Relaxed crystal structures

Cr6C (Pmmm), relaxed in r2SCAN:
{"group": "Pmmm", "cell": {"a": 2.971, "b": 4.054, "c": 6.929}, "sites": [["Cr", "1a", 0, 0, 0], ["Cr", "1f", 0.5, 0.5, 0], ["Cr", "2r", 0, 0.5, 0.3114], ["Cr", "2s", 0.5, 0, 0.3024], ["C", "1c", 0, 0, 0.5]]}

Cr6C (P4/mmm), relaxed in r2SCAN:
{"group": "P4/mmm", "cell": {"a": 2.915, "c": 9.67}, "sites": [["Cr", "1a", 0, 0, 0], ["C", "1c", 0.5, 0.5, 0], ["Cr", "2h", 0.5, 0.5, 0.2019], ["Cr", "2g", 0, 0, 0.3444], ["Cr", "1d", 0.5, 0.5, 0.5]]}

Cr6C (Cmcm), relaxed in r2SCAN:
{"group": "Cmcm", "cell": {"a": 2.841, "b": 8.846, "c": 11.656}, "sites": [["Cr", "4a", 0, 0, 0], ["Cr", "8f", 0, 0.3035, 0.0778], ["Cr", "8f", 0, 0.6045, 0.1496], ["Cr", "4c", 0, 0.8867, 0.25], ["C", "4c", 0, 0.2163, 0.25]]}

Cr6C (C2/m), relaxed in r2SCAN:
{"group": "C2/m", "cell": {"a": 9.297, "b": 2.918, "c": 65.572, "beta": 93.56}, "sites": [["Cr", "4i", 0.6411, 0, 0.0076], ["Cr", "4i", 0.9124, 0, 0.0261], ["Cr", "4i", 0.6579, 0, 0.0447], ["Cr", "4i", 0.3897, 0, 0.0599], ["Cr", "4i", 0.1439, 0, 0.0791], ["Cr", "4i", 0.4055, 0, 0.0994], ["Cr", "4i", 0.69, 0, 0.1125], ["Cr", "4i", 0.9681, 0, 0.1335], ["Cr", "4i", 0.7043, 0, 0.15], ["Cr", "4i", 0.4074, 0, 0.164], ["Cr", "4i", 0.1109, 0, 0.1777], ["Cr", "4i", 0.8181, 0, 0.1922], ["Cr", "4i", 0.5244, 0, 0.2064], ["Cr", "4i", 0.2302, 0, 0.2207], ["Cr", "4i", 0.9364, 0, 0.235], ["Cr", "4i", 0.6425, 0, 0.2493], ["Cr", "4i", 0.3486, 0, 0.2637], ["Cr", "4i", 0.0547, 0, 0.278], ["Cr", "4i", 0.7609, 0, 0.2923], ["Cr", "4i", 0.467, 0, 0.3066], ["Cr", "4i", 0.1732, 0, 0.321], ["Cr", "4i", 0.8793, 0, 0.3353], ["Cr", "4i", 0.5854, 0, 0.3496], ["Cr", "4i", 0.2916, 0, 0.3639], ["Cr", "4i", 0.9977, 0, 0.3782], ["Cr", "4i", 0.7039, 0, 0.3926], ["Cr", "4i", 0.4101, 0, 0.4069], ["Cr", "4i", 0.1162, 0, 0.4212], ["Cr", "4i", 0.8223, 0, 0.4355], ["Cr", "4i", 0.5285, 0, 0.4499], ["Cr", "4i", 0.2346, 0, 0.4642], ["Cr", "4i", 0.9408, 0, 0.4785], ["Cr", "4i", 0.6469, 0, 0.4928], ["C", "2a", 0, 0, 0], ["C", "4i", 0.2741, 0, 0.0261], ["C", "4i", 0.0254, 0, 0.0532], ["C", "4i", 0.781, 0, 0.0797], ["C", "4i", 0.0494, 0, 0.105], ["C", "4i", 0.3132, 0, 0.1316]]}

Cr6C (C2/m), relaxed in r2SCAN:
{"group": "C2/m", "cell": {"a": 7.757, "b": 4.081, "c": 5.263, "beta": 95.77}, "sites": [["C", "2a", 0, 0, 0], ["Cr", "2b", 0, 0.5, 0], ["Cr", "2d", 0, 0.5, 0.5], ["Cr", "4i", 0.8055, 0, 0.1993], ["Cr", "4i", 0.1588, 0, 0.3245]]}

Cr6C (P4/mmm), relaxed in r2SCAN:
{"group": "P4/mmm", "cell": {"a": 2.953, "c": 104.25}, "sites": [["Cr", "1a", 0, 0, 0], ["Cr", "2h", 0.5, 0.5, 0.0197], ["Cr", "2g", 0, 0, 0.0394], ["Cr", "2h", 0.5, 0.5, 0.059], ["Cr", "2g", 0, 0, 0.0786], ["Cr", "2h", 0.5, 0.5, 0.0973], ["Cr", "2g", 0, 0, 0.1169], ["Cr", "2h", 0.5, 0.5, 0.1301], ["Cr", "2g", 0, 0, 0.1447], ["Cr", "2h", 0.5, 0.5, 0.1588], ["Cr", "2g", 0, 0, 0.1731], ["Cr", "2h", 0.5, 0.5, 0.1873], ["Cr", "2g", 0, 0, 0.2015], ["Cr", "2h", 0.5, 0.5, 0.2157], ["Cr", "2g", 0, 0, 0.2299], ["Cr", "2h", 0.5, 0.5, 0.2442], ["Cr", "2g", 0, 0, 0.2584], ["Cr", "2h", 0.5, 0.5, 0.2726], ["Cr", "2g", 0, 0, 0.2868], ["Cr", "2h", 0.5, 0.5, 0.301], ["Cr", "2g", 0, 0, 0.3152], ["Cr", "2h", 0.5, 0.5, 0.3294], ["Cr", "2g", 0, 0, 0.3437], ["Cr", "2h", 0.5, 0.5, 0.3579], ["Cr", "2g", 0, 0, 0.3721], ["Cr", "2h", 0.5, 0.5, 0.3863], ["Cr", "2g", 0, 0, 0.4005], ["Cr", "2h", 0.5, 0.5, 0.4147], ["Cr", "2g", 0, 0, 0.4289], ["Cr", "2h", 0.5, 0.5, 0.4431], ["Cr", "2g", 0, 0, 0.4574], ["Cr", "2h", 0.5, 0.5, 0.4716], ["Cr", "2g", 0, 0, 0.4858], ["Cr", "1d", 0.5, 0.5, 0.5], ["C", "1c", 0.5, 0.5, 0], ["C", "2g", 0, 0, 0.0197], ["C", "2h", 0.5, 0.5, 0.0393], ["C", "2g", 0, 0, 0.059], ["C", "2h", 0.5, 0.5, 0.0787], ["C", "2g", 0, 0, 0.0979]]}

CrC (Fm-3m), no spin, relaxed in r2SCAN:
{"group": "Fm-3m", "cell": {"a": 4.049}, "sites": [["Cr", "4a", 0, 0, 0], ["C", "4b", 0.5, 0.5, 0.5]]}

Cr6C (C2/m), relaxed in r2SCAN:
{"group": "C2/m", "cell": {"a": 8.881, "b": 2.817, "c": 12.227, "beta": 107.01}, "sites": [["Cr", "2a", 0, 0, 0], ["Cr", "4i", 0.3218, 0, 0.0957], ["Cr", "4i", 0.0845, 0, 0.1984], ["Cr", "4i", 0.8119, 0, 0.2695], ["Cr", "4i", 0.5382, 0, 0.3454], ["Cr", "4i", 0.2706, 0, 0.4246], ["Cr", "2c", 0, 0, 0.5], ["C", "4i", 0.6566, 0, 0.0948]]}

Cr6C (P21/m), relaxed in r2SCAN:
{"group": "P2_1/m", "cell": {"a": 2.543, "b": 4.214, "c": 64.415, "beta": 90.2}, "sites": [["C", "4f", -0.0144, -0.08, 0.0277], ["C", "4f", 0.489, 0.4191, 0.0262], ["Cr", "2e", 0.5962, 0.25, 0.0584], ["Cr", "2e", 0.9374, 0.75, 0.078], ["Cr", "2e", 0.2777, 0.25, 0.0961], ["Cr", "2e", 0.6259, 0.75, 0.115], ["Cr", "2e", 0.9597, 0.25, 0.1337], ["Cr", "2e", 0.2965, 0.75, 0.1526], ["Cr", "2e", 0.6313, 0.25, 0.1713], ["Cr", "2e", 0.9675, 0.75, 0.1901], ["Cr", "2e", 0.3025, 0.25, 0.2089], ["Cr", "2e", 0.6381, 0.75, 0.2277], ["Cr", "2e", 0.9734, 0.25, 0.2465], ["Cr", "2e", 0.3088, 0.75, 0.2653], ["Cr", "2e", 0.6441, 0.25, 0.284], ["Cr", "2e", 0.9794, 0.75, 0.3028], ["Cr", "2e", 0.3147, 0.25, 0.3216], ["Cr", "2e", 0.65, 0.75, 0.3404], ["Cr", "2e", 0.9853, 0.25, 0.3592], ["Cr", "2e", 0.3205, 0.75, 0.3779], ["Cr", "2e", 0.6558, 0.25, 0.3967], ["Cr", "2e", 0.9911, 0.75, 0.4155], ["Cr", "2e", 0.3264, 0.25, 0.4343], ["Cr", "2e", 0.6617, 0.75, 0.4531], ["Cr", "2e", 0.997, 0.25, 0.4718], ["Cr", "2e", 0.3323, 0.75, 0.4906]]}

Cr6C (C2/m), relaxed in r2SCAN:
{"group": "C2/m", "cell": {"a": 9.291, "b": 2.946, "c": 35.716, "beta": 93.9}, "sites": [["Cr", "2a", 0, 0, 0], ["Cr", "2d", 0, 0.5, 0.5], ["Cr", "4i", 0.0021, 0, 0.1175], ["Cr", "4i", 0.0246, 0, 0.185], ["Cr", "4i", 0.0337, 0, 0.6315], ["Cr", "4i", 0.0865, 0, 0.4474], ["Cr", "4i", 0.1392, 0, 0.2634], ["Cr", "4i", 0.1536, 0, 0.7104], ["Cr", "4i", 0.2067, 0, 0.5263], ["Cr", "4i", 0.2596, 0, 0.3422], ["Cr", "4i", 0.2723, 0, 0.7882], ["Cr", "4i", 0.2759, 0, 0.9071], ["Cr", "4i", 0.2873, 0, 0.1555], ["Cr", "4i", 0.3, 0, 0.9746], ["Cr", "4i", 0.327, 0, 0.6052], ["Cr", "4i", 0.3798, 0, 0.4211], ["Cr", "4i", 0.4387, 0, 0.0552], ["Cr", "4i", 0.4308, 0, 0.2366], ["Cr", "4i", 0.4472, 0, 0.6842], ["C", "4i", 0.0887, 0, 0.0581], ["C", "4i", 0.3631, 0, 0.1054], ["C", "4i", 0.3624, 0, 0.8472]]}
